Relaxed structures from a DFT study of an adlayer of OH on Co/Si-terminated CoSi(100)

They can include metastable forms and reference structures, such as a clean host or a free molecule. Learned potentials proposed many of the starting structures, and made any amorphous part.

A slab (Co48H10O10Si48), relaxed in rev-vdW-DF2 with the first 48 atoms held:
116
Lattice="12.4992 0 0 -3.1248 9.3744 0 0 0 25" pbc="T T F"
Co 0 2.219 6
Co 6.25 2.219 6
Co 3.125 5.344 6
Co 9.374 5.344 6
Co 0 8.469 6
Co 6.25 8.469 6
Si 0.983 0 6.055
Si 7.232 0 6.055
Si 4.107 3.125 6.055
Si 10.357 3.125 6.055
Si 0.983 6.25 6.055
Si 7.232 6.25 6.055
Si 4.687 0.58 6.874
Si 10.937 0.58 6.874
Co 2.468 1.562 6.929
Co 8.718 1.562 6.929
Si 1.562 3.704 6.874
Si 7.812 3.704 6.874
Co -0.657 4.687 6.929
Co 5.593 4.687 6.929
Si -1.562 6.829 6.874
Si 4.687 6.829 6.874
Co 2.468 7.812 6.929
Co 8.718 7.812 6.929
Co 4.687 2.468 8.21
Co 10.937 2.468 8.21
Co 1.562 5.593 8.21
Co 7.812 5.593 8.21
Co -1.562 8.718 8.21
Co 4.687 8.718 8.21
Si 0.58 1.562 8.264
Si 6.829 1.562 8.264
Si 3.704 4.687 8.264
Si 9.954 4.687 8.264
Si 0.58 7.812 8.264
Si 6.829 7.812 8.264
Co 5.344 0 9.139
Co 11.594 0 9.139
Si 3.125 0.983 9.084
Si 9.374 0.983 9.084
Co 2.219 3.125 9.139
Co 8.469 3.125 9.139
Si 0 4.107 9.084
Si 6.25 4.107 9.084
Co -0.906 6.25 9.139
Co 5.344 6.25 9.139
Si 3.125 7.232 9.084
Si 9.374 7.232 9.084
Co -0.007 2.207 10.41
Co 6.249 2.218 10.405
Co 3.143 5.357 10.414
Co 9.402 5.361 10.421
Co 0.016 8.46 10.412
Co 6.26 8.468 10.433
Si 4.097 3.106 10.477
Si 10.349 3.098 10.487
Si 0.993 6.244 10.501
Si 7.242 6.252 10.499
Si -2.142 9.364 10.509
Si 4.101 9.368 10.521
Co 2.472 1.531 11.287
Co 8.718 1.536 11.305
Si 1.569 3.687 11.289
Si 7.811 3.7 11.281
Co -0.63 4.613 11.303
Co 5.61 4.629 11.298
Si -1.509 6.817 11.277
Si 4.706 6.815 11.295
Co 2.519 7.777 11.333
Si 4.632 0.533 11.367
Si 10.888 0.526 11.405
Co 8.756 7.804 11.394
Co 10.946 2.424 12.586
Co 4.705 2.457 12.56
Co 1.588 5.587 12.589
Co 7.852 5.606 12.595
Co -1.514 8.681 12.627
Si 0.622 1.603 12.71
Si 6.845 1.597 12.724
Co 4.702 8.671 12.65
Si 3.723 4.733 12.765
Si 10 4.659 12.773
Si 0.677 7.753 12.813
Si 6.872 7.789 12.757
Co 8.447 3.152 13.348
Co -0.851 6.154 13.309
Co 5.393 6.181 13.313
Co 2.255 3.126 13.352
Co 2.291 9.273 13.39
Si 9.555 7.029 13.486
Si 0.107 3.993 13.632
Si 6.313 4.023 13.608
Co 8.556 9.355 13.588
Si 3.248 7.137 13.712
Si 3.611 1.432 14.31
Si 9.668 1.576 14.37
O 2.367 0.243 14.472
O 8.595 0.268 14.58
O 9.041 7.773 14.964
H -0.57 8.943 15.157
H 5.706 8.97 15.25
O 4.788 0.536 15.25
O 11.017 0.948 15.257
O -0.349 3.714 15.29
O 5.869 3.882 15.277
H 8.201 7.423 15.321
H 11.645 1.687 15.448
O 3.04 2.619 15.428
O 3.055 6.978 15.389
O 9.006 2.741 15.48
H 5.507 1.082 15.621
H 3.765 3.26 15.596
H 9.667 3.425 15.709
H 3.263 6.085 15.718
H 6.659 3.776 15.844
H 0.395 3.883 15.9

A slab (Co48H10O10Si48), relaxed in rev-vdW-DF2 with the first 48 atoms held:
116
Lattice="12.4992 0 0 -3.1248 9.3744 0 0 0 25" pbc="T T F"
Co 0 2.219 6
Co 6.25 2.219 6
Co 3.125 5.344 6
Co 9.374 5.344 6
Co 0 8.469 6
Co 6.25 8.469 6
Si 0.983 0 6.055
Si 7.232 0 6.055
Si 4.107 3.125 6.055
Si 10.357 3.125 6.055
Si 0.983 6.25 6.055
Si 7.232 6.25 6.055
Si 4.687 0.58 6.874
Si 10.937 0.58 6.874
Co 2.468 1.562 6.929
Co 8.718 1.562 6.929
Si 1.562 3.704 6.874
Si 7.812 3.704 6.874
Co -0.657 4.687 6.929
Co 5.593 4.687 6.929
Si -1.562 6.829 6.874
Si 4.687 6.829 6.874
Co 2.468 7.812 6.929
Co 8.718 7.812 6.929
Co 4.687 2.468 8.21
Co 10.937 2.468 8.21
Co 1.562 5.593 8.21
Co 7.812 5.593 8.21
Co -1.562 8.718 8.21
Co 4.687 8.718 8.21
Si 0.58 1.562 8.264
Si 6.829 1.562 8.264
Si 3.704 4.687 8.264
Si 9.954 4.687 8.264
Si 0.58 7.812 8.264
Si 6.829 7.812 8.264
Co 5.344 0 9.139
Co 11.594 0 9.139
Si 3.125 0.983 9.084
Si 9.374 0.983 9.084
Co 2.219 3.125 9.139
Co 8.469 3.125 9.139
Si 0 4.107 9.084
Si 6.25 4.107 9.084
Co -0.906 6.25 9.139
Co 5.344 6.25 9.139
Si 3.125 7.232 9.084
Si 9.374 7.232 9.084
Co -0.006 2.209 10.41
Co 6.251 2.222 10.402
Co 3.142 5.354 10.416
Co 9.401 5.365 10.423
Co 0.014 8.456 10.41
Co 6.262 8.468 10.431
Si 4.096 3.106 10.484
Si 10.348 3.103 10.484
Si 0.992 6.241 10.502
Si 7.241 6.253 10.504
Si -2.141 9.36 10.509
Si 4.102 9.368 10.518
Co 2.47 1.528 11.276
Co 8.718 1.538 11.297
Si 1.575 3.684 11.296
Si 7.816 3.703 11.288
Co -0.632 4.613 11.306
Co 5.609 4.622 11.307
Si -1.511 6.816 11.283
Si 4.704 6.811 11.292
Co 2.52 7.776 11.329
Si 4.628 0.536 11.351
Si 10.886 0.533 11.397
Co 8.756 7.814 11.402
Co 4.708 2.442 12.565
Co 10.942 2.431 12.579
Co 1.586 5.586 12.592
Co 7.852 5.615 12.6
Co -1.496 8.681 12.63
Co 4.716 8.673 12.641
Si 0.625 1.604 12.701
Si 6.849 1.603 12.714
Si 3.718 4.729 12.778
Si 9.993 4.659 12.786
Si 0.684 7.751 12.821
Si 6.872 7.791 12.762
Co -0.856 6.15 13.315
Co 5.378 6.186 13.31
Co 2.268 3.108 13.358
Co 8.448 3.14 13.361
Co 2.303 9.279 13.366
Si 9.55 7.045 13.499
Co 11.678 0.02 13.588
Si 0.116 3.991 13.628
Si 6.321 4.042 13.618
Si 3.244 7.146 13.713
Si 3.713 1.353 14.337
Si 9.681 1.529 14.361
O 2.468 0.165 14.535
O 8.696 0.158 14.621
O 9.028 7.833 14.957
H 1.736 0.44 15.121
H 7.936 0.32 15.215
O 4.986 0.546 15.247
O 11.079 1.045 15.258
O -0.331 3.684 15.29
O 5.84 3.943 15.27
H 8.177 7.527 15.33
H 11.649 1.852 15.376
O 3.099 2.53 15.434
O 2.945 7.054 15.389
O 8.908 2.651 15.461
H 3.812 3.184 15.61
H 9.521 3.344 15.774
H 6.55 3.568 15.829
H 3.435 6.34 15.835
H 1.597 9.152 15.791
H 0.39 3.921 15.905

A slab (Co48H10O10Si48), relaxed in rev-vdW-DF2 with the first 48 atoms held:
116
Lattice="12.4992 0 0 -3.1248 9.3744 0 0 0 25" pbc="T T F"
Co 0 2.219 6
Co 6.25 2.219 6
Co 3.125 5.344 6
Co 9.374 5.344 6
Co 0 8.469 6
Co 6.25 8.469 6
Si 0.983 0 6.055
Si 7.232 0 6.055
Si 4.107 3.125 6.055
Si 10.357 3.125 6.055
Si 0.983 6.25 6.055
Si 7.232 6.25 6.055
Si 4.687 0.58 6.874
Si 10.937 0.58 6.874
Co 2.468 1.562 6.929
Co 8.718 1.562 6.929
Si 1.562 3.704 6.874
Si 7.812 3.704 6.874
Co -0.657 4.687 6.929
Co 5.593 4.687 6.929
Si -1.562 6.829 6.874
Si 4.687 6.829 6.874
Co 2.468 7.812 6.929
Co 8.718 7.812 6.929
Co 4.687 2.468 8.21
Co 10.937 2.468 8.21
Co 1.562 5.593 8.21
Co 7.812 5.593 8.21
Co -1.562 8.718 8.21
Co 4.687 8.718 8.21
Si 0.58 1.562 8.264
Si 6.829 1.562 8.264
Si 3.704 4.687 8.264
Si 9.954 4.687 8.264
Si 0.58 7.812 8.264
Si 6.829 7.812 8.264
Co 5.344 0 9.139
Co 11.594 0 9.139
Si 3.125 0.983 9.084
Si 9.374 0.983 9.084
Co 2.219 3.125 9.139
Co 8.469 3.125 9.139
Si 0 4.107 9.084
Si 6.25 4.107 9.084
Co -0.906 6.25 9.139
Co 5.344 6.25 9.139
Si 3.125 7.232 9.084
Si 9.374 7.232 9.084
Co -0.01 2.203 10.408
Co 6.241 2.214 10.422
Co 3.14 5.357 10.414
Co 9.406 5.357 10.409
Co 0.021 8.463 10.415
Co 6.256 8.469 10.429
Si 4.097 3.099 10.502
Si 10.349 3.094 10.481
Si 0.994 6.247 10.495
Si 7.242 6.256 10.476
Si -2.139 9.366 10.503
Si 4.1 9.365 10.523
Co 2.481 1.528 11.29
Co 8.717 1.536 11.309
Si 1.561 3.683 11.285
Si 7.823 3.689 11.277
Co -0.637 4.61 11.296
Co 5.603 4.638 11.318
Si -1.511 6.812 11.27
Si 4.711 6.814 11.309
Co 2.521 7.78 11.342
Si 10.884 0.525 11.398
Si 4.636 0.552 11.376
Co 8.753 7.807 11.383
Co 7.854 5.607 12.543
Co 10.938 2.42 12.584
Co 4.715 2.485 12.645
Co 1.568 5.582 12.581
Co -1.526 8.674 12.617
Si 0.611 1.595 12.695
Si 6.857 1.556 12.744
Si 3.687 4.746 12.738
Si 6.857 7.775 12.727
Co 4.689 8.668 12.664
Si 9.989 4.653 12.766
Si 0.664 7.747 12.789
Co -0.861 6.15 13.305
Co 2.224 3.118 13.351
Co 8.434 3.149 13.376
Co 5.377 6.202 13.376
Co 2.266 9.268 13.395
Si 6.346 4.026 13.512
Si 9.547 7.021 13.469
Si 0.085 3.988 13.623
Co 8.552 9.346 13.579
Si 3.247 7.129 13.748
Si 3.569 1.424 14.323
O 2.347 0.199 14.425
Si 9.691 1.562 14.369
O 8.618 0.248 14.574
O 9.014 7.736 14.95
O 5.886 4.849 15
H -0.64 8.91 15.13
H 5.775 8.915 15.188
O 4.732 0.509 15.301
O 11.039 0.931 15.257
O -0.362 3.728 15.285
H 8.181 7.363 15.302
H 5.044 4.61 15.428
O 2.957 6.896 15.406
H 11.664 1.671 15.451
O 2.805 2.488 15.472
O 9.013 2.708 15.466
H 5.479 1.041 15.634
H 9.638 3.416 15.714
H 3.325 3.26 15.751
H 2.285 7.501 15.772
H 0.39 3.89 15.886

A slab (Co48H10O10Si48), relaxed in rev-vdW-DF2 with the first 48 atoms held:
116
Lattice="12.4992 0 0 -3.1248 9.3744 0 0 0 25" pbc="T T F"
Co 0 2.219 6
Co 6.25 2.219 6
Co 3.125 5.344 6
Co 9.374 5.344 6
Co 0 8.469 6
Co 6.25 8.469 6
Si 0.983 0 6.055
Si 7.232 0 6.055
Si 4.107 3.125 6.055
Si 10.357 3.125 6.055
Si 0.983 6.25 6.055
Si 7.232 6.25 6.055
Si 4.687 0.58 6.874
Si 10.937 0.58 6.874
Co 2.468 1.562 6.929
Co 8.718 1.562 6.929
Si 1.562 3.704 6.874
Si 7.812 3.704 6.874
Co -0.657 4.687 6.929
Co 5.593 4.687 6.929
Si -1.562 6.829 6.874
Si 4.687 6.829 6.874
Co 2.468 7.812 6.929
Co 8.718 7.812 6.929
Co 4.687 2.468 8.21
Co 10.937 2.468 8.21
Co 1.562 5.593 8.21
Co 7.812 5.593 8.21
Co -1.562 8.718 8.21
Co 4.687 8.718 8.21
Si 0.58 1.562 8.264
Si 6.829 1.562 8.264
Si 3.704 4.687 8.264
Si 9.954 4.687 8.264
Si 0.58 7.812 8.264
Si 6.829 7.812 8.264
Co 5.344 0 9.139
Co 11.594 0 9.139
Si 3.125 0.983 9.084
Si 9.374 0.983 9.084
Co 2.219 3.125 9.139
Co 8.469 3.125 9.139
Si 0 4.107 9.084
Si 6.25 4.107 9.084
Co -0.906 6.25 9.139
Co 5.344 6.25 9.139
Si 3.125 7.232 9.084
Si 9.374 7.232 9.084
Co -0.004 2.211 10.409
Co 6.25 2.221 10.404
Co 3.142 5.354 10.416
Co 9.401 5.362 10.419
Co 0.018 8.456 10.408
Co 6.26 8.467 10.43
Si 4.097 3.105 10.486
Si 10.35 3.1 10.486
Si 0.994 6.239 10.5
Si 7.24 6.25 10.497
Si -2.143 9.365 10.501
Si 4.102 9.37 10.522
Co 2.471 1.529 11.279
Co 8.717 1.54 11.302
Si 1.574 3.682 11.297
Si 7.814 3.701 11.284
Co -0.632 4.616 11.306
Co 5.607 4.625 11.311
Si -1.515 6.814 11.277
Si 4.704 6.814 11.294
Co 2.525 7.777 11.332
Si 4.633 0.537 11.355
Si 10.886 0.532 11.4
Co 8.75 7.808 11.396
Co 4.704 2.44 12.571
Co 10.953 2.431 12.581
Co 1.58 5.579 12.591
Co 7.849 5.612 12.591
Co -1.502 8.681 12.598
Si 0.635 1.599 12.714
Si 6.849 1.606 12.728
Si 6.87 7.774 12.748
Co 4.713 8.677 12.651
Si 3.714 4.732 12.774
Si 9.998 4.66 12.778
Si 0.68 7.749 12.788
Co -0.856 6.163 13.319
Co 5.368 6.192 13.318
Co 2.27 3.106 13.363
Co 8.445 3.152 13.359
Co 2.296 9.283 13.376
Si 9.547 7.037 13.489
Co 11.683 0.014 13.58
Si 0.115 3.991 13.631
Si 6.318 4.042 13.613
Si 3.237 7.153 13.725
Si 3.649 1.395 14.367
Si 9.691 1.584 14.373
O 2.391 0.225 14.63
O 8.663 0.246 14.578
O 8.937 7.822 14.923
H -0.374 8.742 14.942
O 4.964 0.601 15.217
H 5.834 8.936 15.211
O 11.071 1.023 15.259
O -0.319 3.703 15.297
O 5.822 3.971 15.259
H 11.665 1.805 15.406
O 2.902 7.048 15.395
O 3.106 2.612 15.453
O 8.983 2.738 15.466
H 9.639 8.16 15.514
H 3.848 3.249 15.573
H 9.611 3.444 15.715
H 6.53 3.625 15.838
H 3.31 6.277 15.829
H 0.443 3.856 15.89
H 1.709 9.266 15.876

A slab (Co48H12O12Si48), relaxed in rev-vdW-DF2 with the first 48 atoms held:
120
Lattice="12.4992 0 0 -3.1248 9.3744 0 0 0 25" pbc="T T F"
Co 0 2.219 6
Co 6.25 2.219 6
Co 3.125 5.344 6
Co 9.374 5.344 6
Co 0 8.469 6
Co 6.25 8.469 6
Si 0.983 0 6.055
Si 7.232 0 6.055
Si 4.107 3.125 6.055
Si 10.357 3.125 6.055
Si 0.983 6.25 6.055
Si 7.232 6.25 6.055
Si 4.687 0.58 6.874
Si 10.937 0.58 6.874
Co 2.468 1.562 6.929
Co 8.718 1.562 6.929
Si 1.562 3.704 6.874
Si 7.812 3.704 6.874
Co -0.657 4.687 6.929
Co 5.593 4.687 6.929
Si -1.562 6.829 6.874
Si 4.687 6.829 6.874
Co 2.468 7.812 6.929
Co 8.718 7.812 6.929
Co 4.687 2.468 8.21
Co 10.937 2.468 8.21
Co 1.562 5.593 8.21
Co 7.812 5.593 8.21
Co -1.562 8.718 8.21
Co 4.687 8.718 8.21
Si 0.58 1.562 8.264
Si 6.829 1.562 8.264
Si 3.704 4.687 8.264
Si 9.954 4.687 8.264
Si 0.58 7.812 8.264
Si 6.829 7.812 8.264
Co 5.344 0 9.139
Co 11.594 0 9.139
Si 3.125 0.983 9.084
Si 9.374 0.983 9.084
Co 2.219 3.125 9.139
Co 8.469 3.125 9.139
Si 0 4.107 9.084
Si 6.25 4.107 9.084
Co -0.906 6.25 9.139
Co 5.344 6.25 9.139
Si 3.125 7.232 9.084
Si 9.374 7.232 9.084
Co 0.021 2.204 10.414
Co 6.245 2.216 10.437
Co 3.118 5.344 10.42
Co 9.378 5.341 10.391
Co 0.027 8.479 10.407
Co 6.254 8.482 10.418
Si 0.994 0.005 10.452
Si 4.103 3.097 10.514
Si 10.381 3.098 10.476
Si 0.984 6.254 10.498
Si 7.228 6.252 10.492
Si 4.087 9.368 10.517
Si 10.967 0.527 11.344
Co 2.518 1.55 11.306
Co 8.737 1.548 11.32
Si 7.833 3.677 11.29
Co 5.61 4.626 11.339
Co -0.613 4.657 11.257
Si -1.572 6.798 11.283
Si 4.681 6.821 11.296
Si 4.648 0.569 11.407
Si 1.536 3.631 11.367
Co 2.504 7.769 11.356
Co 8.698 7.772 11.377
Co -1.572 8.686 12.48
Co 10.979 2.408 12.582
Si 10.036 4.681 12.582
Co 1.537 5.493 12.579
Co 7.824 5.552 12.582
Co 4.739 8.749 12.647
Si 0.666 1.503 12.689
Co 4.793 2.512 12.72
Si 3.681 4.711 12.725
Si 6.883 1.539 12.838
Si 6.829 7.821 12.752
Si 0.576 7.851 12.765
Co 5.32 6.218 13.338
Co 8.516 3.067 13.436
Co -0.909 6.231 13.368
Co 2.3 9.247 13.427
Si 9.337 0.956 13.523
Co 2.28 3.037 13.54
Si 6.378 4.006 13.503
Co 8.518 9.323 13.573
Si 3.212 7.136 13.722
Si 9.625 7.219 13.819
Si 0.302 4.513 14.314
O -0.842 3.246 14.549
O 8.474 6.116 14.526
H 2.328 0.639 14.554
Si 4.32 1.761 14.79
O 2.627 1.51 14.912
H 10.763 3.55 14.942
H 8.849 5.224 14.914
O 10.297 0.595 14.962
O 5.926 4.824 15.008
O 9.491 8.385 15.132
O 9.16 3.749 15.2
O 4.826 0.196 15.308
H 10.693 1.425 15.309
O 1.632 3.927 15.256
H 6.701 5.329 15.341
O 2.741 6.854 15.342
O -0.374 5.694 15.39
H 2.96 5.949 15.639
H 0.293 6.36 15.657
H 8.794 8.157 15.78
H 1.458 3.185 15.872
H 5.071 3.546 15.926
H 5.522 0.103 15.983
H 8.717 3.369 15.977
O 4.696 2.658 16.121

A slab (Co48H12O12Si48), relaxed in rev-vdW-DF2 with the first 48 atoms held:
120
Lattice="12.4992 0 0 -3.1248 9.3744 0 0 0 25" pbc="T T F"
Co 0 2.219 6
Co 6.25 2.219 6
Co 3.125 5.344 6
Co 9.374 5.344 6
Co 0 8.469 6
Co 6.25 8.469 6
Si 0.983 0 6.055
Si 7.232 0 6.055
Si 4.107 3.125 6.055
Si 10.357 3.125 6.055
Si 0.983 6.25 6.055
Si 7.232 6.25 6.055
Si 4.687 0.58 6.874
Si 10.937 0.58 6.874
Co 2.468 1.562 6.929
Co 8.718 1.562 6.929
Si 1.562 3.704 6.874
Si 7.812 3.704 6.874
Co -0.657 4.687 6.929
Co 5.593 4.687 6.929
Si -1.562 6.829 6.874
Si 4.687 6.829 6.874
Co 2.468 7.812 6.929
Co 8.718 7.812 6.929
Co 4.687 2.468 8.21
Co 10.937 2.468 8.21
Co 1.562 5.593 8.21
Co 7.812 5.593 8.21
Co -1.562 8.718 8.21
Co 4.687 8.718 8.21
Si 0.58 1.562 8.264
Si 6.829 1.562 8.264
Si 3.704 4.687 8.264
Si 9.954 4.687 8.264
Si 0.58 7.812 8.264
Si 6.829 7.812 8.264
Co 5.344 0 9.139
Co 11.594 0 9.139
Si 3.125 0.983 9.084
Si 9.374 0.983 9.084
Co 2.219 3.125 9.139
Co 8.469 3.125 9.139
Si 0 4.107 9.084
Si 6.25 4.107 9.084
Co -0.906 6.25 9.139
Co 5.344 6.25 9.139
Si 3.125 7.232 9.084
Si 9.374 7.232 9.084
Co 0.006 2.197 10.415
Co 6.244 2.231 10.422
Co 3.149 5.35 10.412
Co 9.37 5.346 10.407
Co 0.017 8.456 10.41
Co 6.266 8.47 10.423
Si 4.095 3.118 10.485
Si 10.374 3.099 10.477
Si 7.234 6.244 10.519
Si 0.994 6.253 10.474
Si -2.133 9.355 10.498
Si 4.097 9.37 10.485
Si 10.969 0.508 11.346
Co 2.477 1.541 11.279
Co 8.724 1.542 11.312
Si 1.549 3.664 11.334
Si 7.814 3.675 11.303
Co -0.602 4.639 11.273
Si -1.544 6.8 11.31
Si 4.695 6.809 11.323
Co 2.524 7.776 11.319
Si 4.624 0.523 11.377
Co 5.602 4.657 11.369
Co 8.753 7.755 11.434
Co 1.592 5.601 12.539
Co 4.667 2.44 12.577
Co 10.921 2.374 12.584
Si 10.005 4.668 12.578
Co -1.525 8.696 12.603
Co 4.715 8.732 12.598
Si 0.641 1.566 12.71
Co 7.732 5.494 12.662
Si 6.807 7.797 12.72
Si 6.825 1.571 12.786
Si 3.692 4.708 12.79
Si 0.653 7.747 12.774
Co 8.505 3.044 13.411
Co -0.897 6.143 13.368
Co 5.364 6.142 13.434
Co 2.308 9.258 13.399
Si 9.28 0.915 13.521
Co 2.18 3.148 13.452
Co 8.472 9.287 13.555
Si 6.254 3.871 13.662
Si 3.215 7.155 13.701
Si 9.644 7.171 13.839
Si 0.255 4.232 13.999
Si 3.637 1.396 14.316
O 2.455 0.156 14.356
O -0.969 3.074 14.507
O 8.444 6.119 14.495
O 10.255 0.535 14.948
H 10.67 3.444 14.898
H 8.745 5.188 14.904
H 1.871 0.043 15.136
O 9.493 8.37 15.144
O 9.047 3.764 15.187
O -0.064 5.416 15.233
O 4.836 0.599 15.273
H 10.661 1.362 15.297
O 5.976 3.713 15.324
O 2.943 6.973 15.331
O 2.879 2.494 15.406
O 5.458 6.229 15.383
H 5.527 1.209 15.604
H 5.772 4.67 15.627
H 6.256 6.738 15.612
H 3.488 3.192 15.719
H 3.836 6.743 15.72
H 8.81 8.149 15.808
H 8.408 3.467 15.862
H -0.712 5.186 15.923

A slab (Co48H12O12Si48), relaxed in rev-vdW-DF2 with the first 48 atoms held:
120
Lattice="12.4992 0 0 -3.1248 9.3744 0 0 0 25" pbc="T T F"
Co 0 2.219 6
Co 6.25 2.219 6
Co 3.125 5.344 6
Co 9.374 5.344 6
Co 0 8.469 6
Co 6.25 8.469 6
Si 0.983 0 6.055
Si 7.232 0 6.055
Si 4.107 3.125 6.055
Si 10.357 3.125 6.055
Si 0.983 6.25 6.055
Si 7.232 6.25 6.055
Si 4.687 0.58 6.874
Si 10.937 0.58 6.874
Co 2.468 1.562 6.929
Co 8.718 1.562 6.929
Si 1.562 3.704 6.874
Si 7.812 3.704 6.874
Co -0.657 4.687 6.929
Co 5.593 4.687 6.929
Si -1.562 6.829 6.874
Si 4.687 6.829 6.874
Co 2.468 7.812 6.929
Co 8.718 7.812 6.929
Co 4.687 2.468 8.21
Co 10.937 2.468 8.21
Co 1.562 5.593 8.21
Co 7.812 5.593 8.21
Co -1.562 8.718 8.21
Co 4.687 8.718 8.21
Si 0.58 1.562 8.264
Si 6.829 1.562 8.264
Si 3.704 4.687 8.264
Si 9.954 4.687 8.264
Si 0.58 7.812 8.264
Si 6.829 7.812 8.264
Co 5.344 0 9.139
Co 11.594 0 9.139
Si 3.125 0.983 9.084
Si 9.374 0.983 9.084
Co 2.219 3.125 9.139
Co 8.469 3.125 9.139
Si 0 4.107 9.084
Si 6.25 4.107 9.084
Co -0.906 6.25 9.139
Co 5.344 6.25 9.139
Si 3.125 7.232 9.084
Si 9.374 7.232 9.084
Co 0.013 2.193 10.411
Co 6.277 2.248 10.408
Co 3.147 5.346 10.413
Co 9.377 5.349 10.391
Co 0.014 8.457 10.424
Co 6.252 8.497 10.411
Si 7.225 0.036 10.497
Si 4.115 3.122 10.504
Si 10.365 3.087 10.504
Si 0.983 6.224 10.485
Si 7.227 6.237 10.481
Si -2.134 9.341 10.495
Si 4.721 0.559 11.319
Si 10.956 0.566 11.299
Co 2.529 1.498 11.309
Si 1.522 3.637 11.337
Si 7.809 3.689 11.345
Co -0.636 4.649 11.255
Si 4.682 6.805 11.31
Co 8.731 7.762 11.319
Co 8.725 1.568 11.41
Co 5.625 4.665 11.368
Si -1.535 6.766 11.358
Co 2.452 7.761 11.359
Co 4.661 8.729 12.547
Co 4.76 2.438 12.582
Si 10.008 4.708 12.574
Co 1.566 5.51 12.563
Co 7.858 5.648 12.601
Co -1.589 8.635 12.592
Si 0.662 1.471 12.722
Co 10.959 2.413 12.655
Si 6.774 7.845 12.674
Si 3.745 4.675 12.804
Si 0.558 7.821 12.764
Si 6.891 1.599 13.185
Co 2.339 2.976 13.36
Co 2.225 9.293 13.417
Co 8.457 9.35 13.385
Co 8.609 3.137 13.455
Co 5.375 6.198 13.462
Co -0.803 6.156 13.571
Si 3.19 7.109 13.581
Si 3.2 0.862 13.696
Si 9.45 0.858 13.707
Si 6.43 4.079 13.714
Si 9.267 7.159 13.782
O -0.747 3.228 14.447
Si 0.654 4.164 14.362
O 6.375 0.992 14.838
O 10.228 6.276 14.899
H 10.865 3.461 14.963
O 8.582 8.218 15.019
H 9.845 5.344 15.139
O 9.414 3.796 15.178
O 2.687 6.916 15.195
O 9.12 0.464 15.325
O 2.785 0.722 15.344
H 5.875 1.706 15.3
O 1.86 3.351 15.297
O 6.096 3.815 15.347
O 0.289 5.523 15.305
H 1.113 6.083 15.416
O 5.269 6.368 15.388
H 7.718 8.058 15.445
H 8.164 0.583 15.531
H 1.745 2.463 15.702
H 5.766 4.668 15.74
H 3.527 6.619 15.665
H 5.538 7.268 15.653
H -0.452 9.186 15.672
H 8.931 3.51 15.972

A slab (Co48H12O12Si48), relaxed in rev-vdW-DF2 with the first 48 atoms held:
120
Lattice="12.4992 0 0 -3.1248 9.3744 0 0 0 25" pbc="T T F"
Co 0 2.219 6
Co 6.25 2.219 6
Co 3.125 5.344 6
Co 9.374 5.344 6
Co 0 8.469 6
Co 6.25 8.469 6
Si 0.983 0 6.055
Si 7.232 0 6.055
Si 4.107 3.125 6.055
Si 10.357 3.125 6.055
Si 0.983 6.25 6.055
Si 7.232 6.25 6.055
Si 4.687 0.58 6.874
Si 10.937 0.58 6.874
Co 2.468 1.562 6.929
Co 8.718 1.562 6.929
Si 1.562 3.704 6.874
Si 7.812 3.704 6.874
Co -0.657 4.687 6.929
Co 5.593 4.687 6.929
Si -1.562 6.829 6.874
Si 4.687 6.829 6.874
Co 2.468 7.812 6.929
Co 8.718 7.812 6.929
Co 4.687 2.468 8.21
Co 10.937 2.468 8.21
Co 1.562 5.593 8.21
Co 7.812 5.593 8.21
Co -1.562 8.718 8.21
Co 4.687 8.718 8.21
Si 0.58 1.562 8.264
Si 6.829 1.562 8.264
Si 3.704 4.687 8.264
Si 9.954 4.687 8.264
Si 0.58 7.812 8.264
Si 6.829 7.812 8.264
Co 5.344 0 9.139
Co 11.594 0 9.139
Si 3.125 0.983 9.084
Si 9.374 0.983 9.084
Co 2.219 3.125 9.139
Co 8.469 3.125 9.139
Si 0 4.107 9.084
Si 6.25 4.107 9.084
Co -0.906 6.25 9.139
Co 5.344 6.25 9.139
Si 3.125 7.232 9.084
Si 9.374 7.232 9.084
Co 0.026 2.21 10.408
Co 6.246 2.243 10.44
Co 3.137 5.328 10.427
Co 9.367 5.326 10.399
Co 0.026 8.478 10.398
Co 6.247 8.479 10.41
Si 7.21 0.007 10.496
Si 4.107 3.104 10.548
Si 10.38 3.105 10.486
Si 0.991 6.232 10.492
Si 7.223 6.231 10.507
Si -2.131 9.373 10.451
Si 10.967 0.543 11.309
Co 2.519 1.547 11.303
Co 8.745 1.542 11.33
Si 7.837 3.665 11.328
Co -0.603 4.659 11.26
Si -1.585 6.783 11.288
Si 4.676 6.812 11.305
Co 2.492 7.755 11.313
Co 8.707 7.758 11.31
Si 4.652 0.581 11.382
Si 1.54 3.629 11.387
Co 5.612 4.653 11.399
Co -1.562 8.665 12.474
Co 11.025 2.44 12.601
Si 10.048 4.696 12.594
Co 1.567 5.506 12.597
Co 7.773 5.517 12.638
Co 4.693 8.729 12.581
Si 0.659 1.466 12.673
Si 0.585 7.826 12.718
Si 6.824 7.814 12.716
Co 4.802 2.485 12.759
Si 3.717 4.677 12.813
Si 6.907 1.551 12.853
Co 8.606 3.024 13.442
Co 5.34 6.198 13.411
Co -0.901 6.262 13.39
Co 2.288 9.253 13.37
Co 8.46 9.29 13.41
Si 9.472 0.877 13.469
Co 2.277 3.017 13.55
Si 6.4 3.972 13.701
Si 3.163 7.118 13.657
Si 9.671 7.358 13.925
Si 0.322 4.543 14.335
O 8.536 6.163 14.43
O -0.809 3.274 14.497
H 2.183 0.616 14.564
Si 4.246 1.616 14.817
O 2.535 1.485 14.878
H 8.873 5.249 14.858
H 10.816 3.492 14.964
O 9.177 3.812 15.141
O 1.638 3.913 15.241
O 9.392 8.484 15.229
O 1.453 9.342 15.177
O 2.881 7.028 15.325
O 6.367 4.109 15.383
O -0.379 5.703 15.406
O 5.442 6.43 15.357
H 6.053 5.084 15.582
H 6.044 7.166 15.562
H 0.274 6.362 15.717
H 3.764 6.746 15.707
H 8.528 3.586 15.834
H 2.104 8.993 15.819
H 1.454 3.189 15.873
H 8.768 8.167 15.908
H 5.296 3.123 16.049
O 4.625 2.392 16.196
